Relaxed structures from a DFT study of Ag on Ge's site in Ge (Fd-3m)

They can include metastable forms and reference structures, such as a clean host or a free molecule. Learned potentials proposed many of the starting structures, and made any amorphous part.

A periodic cell (AgGe215, charge -3), relaxed in HSE06:
216
Lattice="-16.9712 0.0001 0 -0.0001 16.9732 0 0 0 -16.9735" pbc="T T T"
Ge -16.267 0.699 -16.268
Ge -10.597 0.717 -16.265
Ge -4.948 0.703 -16.265
Ge -13.438 3.54 -16.265
Ge -7.788 3.527 -16.265
Ge -2.119 3.545 -16.268
Ge -4.969 6.346 -16.28
Ge -16.269 6.402 -16.27
Ge -10.611 6.367 -16.265
Ge -13.473 9.199 -16.271
Ge -7.77 9.196 -16.268
Ge -2.104 9.212 -16.284
Ge -16.281 12.006 -16.282
Ge -10.616 12.02 -16.268
Ge -4.913 12.018 -16.27
Ge -7.775 14.849 -16.265
Ge -2.117 14.814 -16.271
Ge -13.416 14.871 -16.28
Ge -12.024 2.123 -14.852
Ge -6.362 2.12 -14.852
Ge -0.708 2.121 -14.855
Ge -14.864 4.965 -14.865
Ge -9.194 4.953 -14.852
Ge -12.037 7.793 -14.865
Ge -0.763 7.779 -14.852
Ge -9.193 10.608 -14.855
Ge -3.536 10.553 -14.852
Ge -14.85 10.663 -14.851
Ge -6.35 13.423 -14.865
Ge -0.652 13.437 -14.851
Ge -9.192 16.264 -14.852
Ge -3.522 16.25 -14.865
Ge -3.538 4.957 -14.849
Ge -6.358 7.777 -14.849
Ge -12.028 13.439 -14.849
Ge -14.848 16.259 -14.849
Ge -16.269 9.198 -13.474
Ge -2.117 12.018 -13.474
Ge -13.438 0.707 -13.439
Ge -7.776 0.704 -13.438
Ge -2.123 0.703 -13.439
Ge -16.264 3.539 -13.439
Ge -10.61 3.538 -13.438
Ge -4.948 3.537 -13.44
Ge -2.107 6.346 -13.418
Ge -13.443 6.371 -13.443
Ge -7.778 6.367 -13.439
Ge -10.611 9.193 -13.439
Ge -4.969 9.208 -13.418
Ge -13.417 12.008 -13.418
Ge -7.775 12.023 -13.439
Ge -10.608 14.849 -13.439
Ge -4.944 14.845 -13.443
Ge -16.279 14.871 -13.418
Ge -14.85 2.122 -12.025
Ge -9.193 2.121 -12.024
Ge -3.536 2.12 -12.025
Ge -0.712 4.933 -12.005
Ge -12.027 4.955 -12.027
Ge -6.363 4.952 -12.024
Ge -14.864 7.793 -12.037
Ge -9.194 7.779 -12.025
Ge -3.538 7.777 -12.029
Ge -12.004 10.613 -12.005
Ge -6.382 10.604 -12.005
Ge -0.708 10.608 -12.043
Ge -14.848 13.439 -12.03
Ge -9.192 13.436 -12.025
Ge -3.522 13.423 -12.037
Ge -12.024 16.264 -12.025
Ge -6.36 16.261 -12.027
Ge -0.703 16.283 -12.005
Ge -16.264 0.717 -10.598
Ge -10.609 0.706 -10.609
Ge -4.949 0.704 -10.611
Ge -13.437 3.538 -10.61
Ge -7.778 3.537 -10.609
Ge -2.122 3.527 -10.599
Ge -16.264 6.367 -10.612
Ge -10.61 6.366 -10.611
Ge -4.948 6.367 -10.609
Ge -13.438 9.193 -10.612
Ge -7.788 9.193 -10.599
Ge -2.119 9.196 -10.617
Ge -16.267 12.02 -10.617
Ge -10.598 12.023 -10.598
Ge -4.948 12.023 -10.612
Ge -13.438 14.849 -10.609
Ge -7.776 14.85 -10.611
Ge -2.122 14.849 -10.612
Ge -12.024 2.121 -9.194
Ge -6.363 2.121 -9.194
Ge -0.708 2.122 -9.194
Ge -14.851 4.952 -9.195
Ge -9.193 4.952 -9.193
Ge -3.536 4.952 -9.192
Ge -12.024 7.78 -9.195
Ge -6.362 7.779 -9.192
Ge -0.708 7.782 -9.194
Ge -14.853 10.608 -9.194
Ge -9.193 10.608 -9.194
Ge -3.533 10.608 -9.194
Ge -12.024 13.437 -9.192
Ge -6.363 13.436 -9.195
Ge -0.707 13.434 -9.194
Ge -14.851 16.263 -9.192
Ge -9.193 16.264 -9.194
Ge -3.536 16.264 -9.195
Ge -13.437 0.705 -7.777
Ge -7.778 0.706 -7.778
Ge -2.122 0.717 -7.789
Ge -16.264 3.526 -7.789
Ge -10.609 3.537 -7.778
Ge -4.949 3.538 -7.777
Ge -13.438 6.367 -7.779
Ge -7.776 6.366 -7.777
Ge -2.123 6.367 -7.775
Ge -16.267 9.196 -7.771
Ge -10.597 9.193 -7.789
Ge -4.948 9.193 -7.775
Ge -13.438 12.023 -7.775
Ge -7.789 12.023 -7.789
Ge -2.119 12.02 -7.771
Ge -16.264 14.849 -7.775
Ge -4.948 14.849 -7.779
Ge -10.61 14.85 -7.777
Ge -14.85 2.12 -6.362
Ge -9.193 2.121 -6.363
Ge -3.536 2.123 -6.363
Ge -0.703 4.933 -6.382
Ge -12.023 4.953 -6.363
Ge -6.36 4.955 -6.36
Ge -14.848 7.777 -6.358
Ge -9.192 7.78 -6.363
Ge -12.004 10.604 -6.383
Ge -6.382 10.613 -6.382
Ge -9.194 13.437 -6.362
Ge -3.538 13.439 -6.358
Ge -12.027 16.261 -6.36
Ge -6.362 16.264 -6.363
Ge -0.712 16.284 -6.383
Ge -3.522 7.793 -6.349
Ge -0.707 10.608 -6.345
Ge -14.864 13.423 -6.349
Ge -16.279 6.346 -4.97
Ge -13.416 9.208 -4.97
Ge -4.969 12.008 -4.97
Ge -2.108 14.871 -4.97
Ge -16.264 0.703 -4.948
Ge -10.61 0.705 -4.949
Ge -4.948 0.707 -4.948
Ge -13.438 3.537 -4.948
Ge -7.776 3.538 -4.949
Ge -2.122 3.54 -4.948
Ge -10.608 6.367 -4.948
Ge -4.944 6.371 -4.944
Ge -7.775 9.193 -4.948
Ge -2.117 9.199 -4.913
Ge -16.27 12.017 -4.912
Ge -10.612 12.023 -4.948
Ge -13.442 14.845 -4.944
Ge -7.778 14.849 -4.948
Ge -12.024 2.12 -3.535
Ge -6.362 2.122 -3.535
Ge -0.707 2.121 -3.533
Ge -14.848 4.957 -3.538
Ge -9.192 4.952 -3.535
Ge -3.522 4.965 -3.522
Ge -12.028 7.777 -3.538
Ge -6.35 7.793 -3.522
Ge -0.653 7.779 -3.536
Ge -14.85 10.552 -3.536
Ge -9.193 10.608 -3.533
Ge -3.536 10.663 -3.536
Ge -12.037 13.423 -3.522
Ge -6.357 13.439 -3.538
Ge -0.764 13.437 -3.536
Ge -14.864 16.25 -3.522
Ge -9.194 16.263 -3.535
Ge -3.538 16.259 -3.538
Ge -13.438 0.703 -2.122
Ge -7.789 0.716 -2.122
Ge -2.119 0.699 -2.119
Ge -16.267 3.545 -2.119
Ge -10.598 3.526 -2.122
Ge -4.948 3.539 -2.122
Ge -13.416 6.346 -2.107
Ge -7.775 6.367 -2.122
Ge -2.117 6.402 -2.117
Ge -16.281 9.21 -2.105
Ge -10.616 9.196 -2.119
Ge -4.913 9.198 -2.117
Ge -13.474 12.017 -2.116
Ge -7.77 12.02 -2.119
Ge -2.106 12.006 -2.105
Ge -16.27 14.813 -2.116
Ge -10.612 14.849 -2.122
Ge -4.969 14.871 -2.107
Ge -14.85 7.779 -0.762
Ge -3.536 13.437 -0.762
Ge -14.853 2.122 -0.707
Ge -9.193 2.122 -0.707
Ge -3.533 2.121 -0.707
Ge -12.004 4.933 -0.711
Ge -6.382 4.933 -0.702
Ge -0.707 4.971 -0.707
Ge -9.193 7.782 -0.707
Ge -3.535 7.78 -0.651
Ge -12.041 10.608 -0.707
Ge -6.344 10.608 -0.707
Ag -0.706 10.609 -0.708
Ge -14.85 13.437 -0.651
Ge -9.193 13.434 -0.707
Ge -0.707 16.246 -0.707
Ge -12.004 16.284 -0.702
Ge -6.382 16.283 -0.711

A periodic cell (AgGe215, charge -2, net moment 1 μB), relaxed in HSE06:
216
Lattice="-16.9712 0.0001 0 -0.0001 16.9732 0 0 0 -16.9735" pbc="T T T"
Ge -16.276 0.72 -16.268
Ge -10.605 0.704 -16.265
Ge -4.949 0.708 -16.267
Ge -13.435 3.536 -16.267
Ge -7.779 3.54 -16.265
Ge -2.108 3.525 -16.268
Ge -4.909 6.326 -16.263
Ge -16.264 6.366 -16.267
Ge -10.609 6.38 -16.264
Ge -13.421 9.192 -16.264
Ge -2.124 9.196 -16.265
Ge -16.26 12.022 -16.265
Ge -4.963 12.026 -16.264
Ge -7.775 14.838 -16.264
Ge -13.475 14.892 -16.263
Ge -2.12 14.852 -16.267
Ge -7.746 9.163 -16.19
Ge -10.637 12.055 -16.19
Ge -12.019 2.122 -14.851
Ge -6.365 2.122 -14.851
Ge -0.706 2.122 -14.851
Ge -14.875 4.925 -14.852
Ge -9.192 4.961 -14.851
Ge -6.317 7.733 -14.876
Ge -0.706 7.781 -14.851
Ge -14.84 10.609 -14.851
Ag -9.192 10.609 -14.851
Ge -3.544 10.609 -14.851
Ge -0.706 13.436 -14.851
Ge -12.067 13.485 -14.877
Ge -14.875 16.293 -14.85
Ge -9.192 16.257 -14.851
Ge -3.509 16.293 -14.852
Ge -3.509 4.925 -14.85
Ge -12.067 7.734 -14.825
Ge -6.317 13.485 -14.826
Ge -10.637 9.163 -13.511
Ge -7.746 12.055 -13.511
Ge -13.435 0.708 -13.435
Ge -7.779 0.704 -13.437
Ge -2.108 0.72 -13.434
Ge -16.275 3.525 -13.434
Ge -10.605 3.54 -13.437
Ge -4.949 3.536 -13.435
Ge -13.475 6.326 -13.439
Ge -7.775 6.38 -13.438
Ge -2.12 6.366 -13.435
Ge -16.26 9.196 -13.437
Ge -4.963 9.192 -13.438
Ge -13.421 12.026 -13.438
Ge -2.124 12.022 -13.437
Ge -10.609 14.838 -13.438
Ge -16.264 14.852 -13.435
Ge -4.909 14.892 -13.439
Ge -9.237 7.789 -12.054
Ge -12.011 10.564 -12.055
Ge -6.373 10.654 -12.054
Ge -9.147 13.428 -12.055
Ge -14.848 2.123 -12.019
Ge -9.192 2.122 -12.021
Ge -3.536 2.122 -12.019
Ge -12.024 4.952 -12.019
Ge -6.371 4.954 -12.026
Ge -0.706 4.953 -12.019
Ge -14.849 7.777 -12.019
Ge -3.538 7.788 -12.026
Ge -0.706 10.609 -12.021
Ge -14.846 13.43 -12.026
Ge -3.535 13.441 -12.019
Ge -12.013 16.264 -12.026
Ge -6.36 16.266 -12.019
Ge -0.707 16.265 -12.02
Ge -7.789 9.206 -10.659
Ge -10.595 12.012 -10.659
Ge -16.261 0.705 -10.607
Ge -10.607 0.709 -10.604
Ge -4.951 0.709 -10.604
Ge -13.433 3.536 -10.604
Ge -7.777 3.536 -10.604
Ge -2.123 3.54 -10.607
Ge -16.264 6.368 -10.604
Ge -10.595 6.359 -10.607
Ge -4.954 6.37 -10.612
Ge -13.441 9.206 -10.607
Ge -2.12 9.194 -10.604
Ge -16.264 12.024 -10.604
Ge -4.943 12.012 -10.607
Ge -13.43 14.848 -10.612
Ge -7.79 14.859 -10.607
Ge -2.12 14.85 -10.604
Ge -12.02 2.123 -9.188
Ge -6.364 2.122 -9.188
Ge -0.706 2.122 -9.195
Ge -9.196 4.945 -9.186
Ge -14.846 4.954 -9.192
Ge -3.539 4.956 -9.195
Ge -12.019 7.782 -9.205
Ge -6.381 7.797 -9.219
Ge -0.706 7.781 -9.188
Ge -14.856 10.605 -9.186
Ge -9.192 10.609 -9.217
Ge -3.528 10.613 -9.186
Ge -12.003 13.421 -9.219
Ge -6.365 13.436 -9.205
Ge -0.707 13.437 -9.188
Ge -14.845 16.262 -9.195
Ge -9.188 16.273 -9.186
Ge -3.538 16.264 -9.192
Ge -13.433 0.704 -7.777
Ge -7.778 0.709 -7.77
Ge -2.121 0.707 -7.779
Ge -16.263 3.538 -7.779
Ge -10.606 3.536 -7.77
Ge -4.951 3.541 -7.777
Ge -13.429 6.371 -7.781
Ge -7.779 6.375 -7.788
Ge -2.125 6.367 -7.777
Ge -16.264 9.195 -7.77
Ge -10.603 9.198 -7.789
Ge -4.958 9.196 -7.788
Ge -13.426 12.022 -7.788
Ge -7.781 12.02 -7.789
Ge -2.12 12.023 -7.77
Ge -10.605 14.843 -7.788
Ge -4.955 14.847 -7.781
Ge -16.259 14.851 -7.777
Ge -14.848 2.122 -6.364
Ge -9.192 2.122 -6.364
Ge -3.536 2.122 -6.364
Ge -12.018 4.96 -6.36
Ge -6.366 4.96 -6.368
Ge -0.706 4.953 -6.364
Ge -14.841 7.783 -6.36
Ge -9.192 7.786 -6.364
Ge -3.543 7.783 -6.368
Ge -12.015 10.609 -6.364
Ge -6.369 10.609 -6.364
Ge -0.706 10.609 -6.364
Ge -14.841 13.435 -6.368
Ge -9.192 13.432 -6.364
Ge -3.543 13.435 -6.36
Ge -12.018 16.258 -6.368
Ge -6.366 16.258 -6.36
Ge -0.706 16.265 -6.364
Ge -10.606 0.709 -4.958
Ge -4.951 0.704 -4.951
Ge -13.433 3.541 -4.951
Ge -7.778 3.536 -4.958
Ge -16.259 6.367 -4.951
Ge -2.12 9.195 -4.958
Ge -16.264 12.023 -4.958
Ge -2.125 14.851 -4.951
Ge -16.263 0.707 -4.949
Ge -2.121 3.538 -4.949
Ge -10.605 6.375 -4.941
Ge -4.955 6.371 -4.947
Ge -13.426 9.196 -4.941
Ge -7.781 9.198 -4.939
Ge -10.603 12.02 -4.939
Ge -4.958 12.022 -4.941
Ge -13.429 14.847 -4.947
Ge -7.779 14.843 -4.941
Ge -12.02 2.122 -3.541
Ge -6.364 2.123 -3.541
Ge -0.706 2.122 -3.534
Ge -9.188 4.945 -3.542
Ge -14.845 4.956 -3.534
Ge -3.538 4.954 -3.537
Ge -12.003 7.797 -3.509
Ge -6.365 7.782 -3.523
Ge -0.707 7.781 -3.541
Ge -14.856 10.613 -3.542
Ge -9.192 10.609 -3.511
Ge -3.528 10.605 -3.542
Ge -12.019 13.436 -3.523
Ge -6.381 13.421 -3.509
Ge -0.706 13.437 -3.541
Ge -14.846 16.264 -3.537
Ge -9.196 16.273 -3.543
Ge -3.539 16.262 -3.534
Ge -13.433 0.709 -2.124
Ge -7.777 0.709 -2.125
Ge -2.123 0.705 -2.122
Ge -16.261 3.54 -2.122
Ge -10.607 3.536 -2.125
Ge -4.951 3.536 -2.124
Ge -13.43 6.37 -2.116
Ge -7.789 6.359 -2.121
Ge -2.12 6.368 -2.124
Ge -16.264 9.194 -2.125
Ge -10.595 9.206 -2.069
Ge -4.943 9.206 -2.121
Ge -13.441 12.012 -2.121
Ge -7.789 12.012 -2.069
Ge -2.12 12.024 -2.125
Ge -4.954 14.848 -2.116
Ge -16.264 14.85 -2.124
Ge -10.595 14.859 -2.121
Ge -14.848 2.122 -0.709
Ge -9.192 2.122 -0.707
Ge -3.536 2.123 -0.709
Ge -12.012 4.954 -0.703
Ge -6.36 4.952 -0.709
Ge -0.707 4.953 -0.709
Ge -14.846 7.788 -0.703
Ge -9.147 7.79 -0.674
Ge -3.535 7.777 -0.709
Ge -6.373 10.564 -0.674
Ge -0.706 10.609 -0.707
Ge -12.011 10.655 -0.674
Ge -14.849 13.441 -0.709
Ge -9.238 13.428 -0.674
Ge -3.538 13.43 -0.703
Ge -12.024 16.266 -0.709
Ge -6.372 16.264 -0.703
Ge -0.706 16.265 -0.709

A periodic cell (AgGe215, charge -1, net moment 2 μB), relaxed in HSE06:
216
Lattice="-16.9712 0.0001 0 -0.0001 16.9732 0 0 0 -16.9735" pbc="T T T"
Ge -16.265 0.705 -16.268
Ge -10.601 0.713 -16.265
Ge -4.949 0.707 -16.266
Ge -13.436 3.538 -16.266
Ge -7.784 3.531 -16.265
Ge -2.12 3.539 -16.268
Ge -16.266 6.38 -16.269
Ge -10.608 6.366 -16.266
Ge -4.964 6.351 -16.27
Ge -13.451 9.197 -16.269
Ge -7.775 9.196 -16.268
Ge -2.133 9.179 -16.255
Ge -16.253 12.036 -16.253
Ge -10.61 12.022 -16.268
Ge -4.934 12.021 -16.269
Ge -2.119 14.837 -16.269
Ge -13.422 14.866 -16.27
Ge -7.777 14.851 -16.266
Ge -12.021 2.123 -14.852
Ge -6.363 2.122 -14.852
Ge -0.707 2.122 -14.853
Ge -14.854 4.957 -14.857
Ge -9.193 4.952 -14.852
Ge -3.536 4.953 -14.852
Ge -12.027 7.785 -14.858
Ge -6.362 7.779 -14.852
Ge -9.192 10.609 -14.853
Ge -12.023 13.438 -14.852
Ge -6.358 13.432 -14.858
Ge -14.849 16.265 -14.852
Ge -9.192 16.266 -14.852
Ge -3.53 16.261 -14.857
Ge -0.729 7.775 -14.847
Ge -14.845 10.632 -14.848
Ge -3.538 10.586 -14.849
Ge -0.684 13.443 -14.847
Ge -16.266 9.197 -13.453
Ge -2.119 12.021 -13.453
Ge -13.435 0.708 -13.438
Ge -7.777 0.706 -13.438
Ge -2.121 0.707 -13.438
Ge -16.263 3.538 -13.439
Ge -10.608 3.538 -13.438
Ge -4.949 3.536 -13.438
Ge -13.438 6.368 -13.441
Ge -7.779 6.366 -13.438
Ge -2.118 6.351 -13.423
Ge -10.608 9.194 -13.439
Ge -4.963 9.198 -13.424
Ge -13.421 12.02 -13.424
Ge -7.777 12.023 -13.439
Ge -4.947 14.849 -13.441
Ge -16.267 14.867 -13.423
Ge -10.606 14.852 -13.438
Ge -14.849 2.123 -12.024
Ge -9.192 2.122 -12.024
Ge -3.535 2.122 -12.024
Ge -0.706 4.94 -12.012
Ge -12.023 4.953 -12.025
Ge -6.363 4.952 -12.024
Ge -14.855 7.785 -12.029
Ge -9.193 7.78 -12.024
Ge -3.536 7.779 -12.026
Ge -12.01 10.609 -12.013
Ge -6.374 10.609 -12.013
Ge -0.707 10.609 -12.032
Ge -14.849 13.438 -12.025
Ge -9.192 13.438 -12.024
Ge -3.53 13.432 -12.029
Ge -12.022 16.265 -12.024
Ge -6.362 16.264 -12.025
Ge -0.707 16.277 -12.012
Ge -16.262 0.713 -10.603
Ge -10.607 0.707 -10.609
Ge -4.949 0.706 -10.61
Ge -13.435 3.538 -10.61
Ge -7.778 3.537 -10.609
Ge -2.123 3.531 -10.603
Ge -16.263 6.366 -10.61
Ge -10.608 6.366 -10.61
Ge -4.949 6.366 -10.608
Ge -13.436 9.194 -10.61
Ge -7.783 9.193 -10.603
Ge -2.12 9.196 -10.612
Ge -16.265 12.022 -10.612
Ge -10.601 12.025 -10.603
Ge -4.949 12.023 -10.61
Ge -13.435 14.852 -10.608
Ge -7.777 14.852 -10.61
Ge -2.121 14.851 -10.61
Ge -12.022 2.122 -9.194
Ge -6.363 2.122 -9.194
Ge -0.707 2.122 -9.194
Ge -14.849 4.952 -9.195
Ge -9.192 4.952 -9.194
Ge -3.535 4.952 -9.194
Ge -12.021 7.78 -9.195
Ge -6.363 7.78 -9.194
Ge -0.707 7.781 -9.194
Ge -14.85 10.609 -9.194
Ge -9.192 10.609 -9.194
Ge -3.534 10.609 -9.194
Ge -12.022 13.438 -9.194
Ge -6.363 13.438 -9.195
Ge -0.707 13.437 -9.194
Ge -14.849 16.266 -9.194
Ge -9.192 16.265 -9.194
Ge -3.535 16.266 -9.195
Ge -13.435 0.706 -7.779
Ge -7.778 0.707 -7.78
Ge -2.123 0.713 -7.786
Ge -16.262 3.531 -7.786
Ge -10.607 3.537 -7.78
Ge -4.949 3.538 -7.779
Ge -13.435 6.366 -7.78
Ge -7.777 6.366 -7.779
Ge -2.121 6.366 -7.779
Ge -16.265 9.196 -7.777
Ge -10.601 9.193 -7.785
Ge -4.949 9.194 -7.779
Ge -13.436 12.023 -7.779
Ge -7.784 12.025 -7.785
Ge -2.12 12.022 -7.777
Ge -16.263 14.851 -7.779
Ge -10.608 14.852 -7.779
Ge -4.95 14.852 -7.78
Ge -14.849 2.122 -6.365
Ge -9.192 2.122 -6.364
Ge -3.535 2.123 -6.365
Ge -0.707 4.94 -6.376
Ge -12.022 4.952 -6.364
Ge -6.362 4.953 -6.363
Ge -14.849 7.779 -6.363
Ge -9.192 7.78 -6.365
Ge -3.53 7.785 -6.359
Ge -12.01 10.609 -6.376
Ge -6.374 10.609 -6.376
Ge -0.707 10.609 -6.357
Ge -14.855 13.432 -6.36
Ge -9.193 13.438 -6.365
Ge -3.536 13.438 -6.363
Ge -12.023 16.264 -6.363
Ge -6.363 16.265 -6.364
Ge -0.707 16.277 -6.376
Ge -16.263 0.707 -4.95
Ge -10.608 0.706 -4.951
Ge -4.95 0.708 -4.951
Ge -13.435 3.536 -4.951
Ge -7.777 3.538 -4.951
Ge -2.121 3.538 -4.95
Ge -16.267 6.351 -4.965
Ge -10.606 6.366 -4.951
Ge -13.421 9.197 -4.965
Ge -7.777 9.194 -4.95
Ge -4.963 12.02 -4.965
Ge -7.779 14.852 -4.951
Ge -2.118 14.867 -4.966
Ge -4.947 6.368 -4.948
Ge -2.119 9.196 -4.935
Ge -16.266 12.021 -4.936
Ge -10.608 12.023 -4.95
Ge -13.438 14.849 -4.948
Ge -12.021 2.122 -3.537
Ge -6.363 2.123 -3.537
Ge -0.707 2.122 -3.536
Ge -14.849 4.953 -3.537
Ge -9.192 4.952 -3.537
Ge -3.53 4.956 -3.531
Ge -12.023 7.779 -3.537
Ge -6.358 7.785 -3.531
Ge -0.684 7.774 -3.542
Ge -14.846 10.585 -3.54
Ge -9.192 10.609 -3.535
Ge -3.539 10.632 -3.54
Ge -12.027 13.432 -3.531
Ge -6.362 13.438 -3.537
Ge -0.73 13.443 -3.542
Ge -14.855 16.261 -3.531
Ge -9.193 16.266 -3.537
Ge -3.536 16.265 -3.537
Ge -13.436 0.706 -2.122
Ge -7.784 0.713 -2.124
Ge -2.12 0.705 -2.121
Ge -16.265 3.539 -2.121
Ge -10.601 3.531 -2.124
Ge -4.949 3.538 -2.122
Ge -13.421 6.351 -2.119
Ge -7.777 6.366 -2.122
Ge -2.119 6.38 -2.12
Ge -16.252 9.181 -2.134
Ge -10.61 9.196 -2.121
Ge -4.934 9.197 -2.12
Ge -13.451 12.021 -2.12
Ge -7.775 12.022 -2.121
Ge -2.132 12.037 -2.134
Ge -16.266 14.837 -2.12
Ge -10.608 14.851 -2.122
Ge -4.964 14.866 -2.119
Ge -14.85 2.122 -0.708
Ge -9.193 2.122 -0.708
Ge -3.534 2.122 -0.708
Ge -12.01 4.94 -0.707
Ge -6.375 4.94 -0.708
Ge -0.707 4.959 -0.708
Ge -14.845 7.775 -0.731
Ge -9.192 7.781 -0.708
Ge -3.54 7.774 -0.685
Ge -12.029 10.609 -0.708
Ge -6.355 10.609 -0.708
Ag -0.707 10.609 -0.708
Ge -14.846 13.441 -0.685
Ge -9.192 13.436 -0.708
Ge -3.54 13.443 -0.731
Ge -12.011 16.277 -0.708
Ge -6.375 16.277 -0.707
Ge -0.707 16.258 -0.708
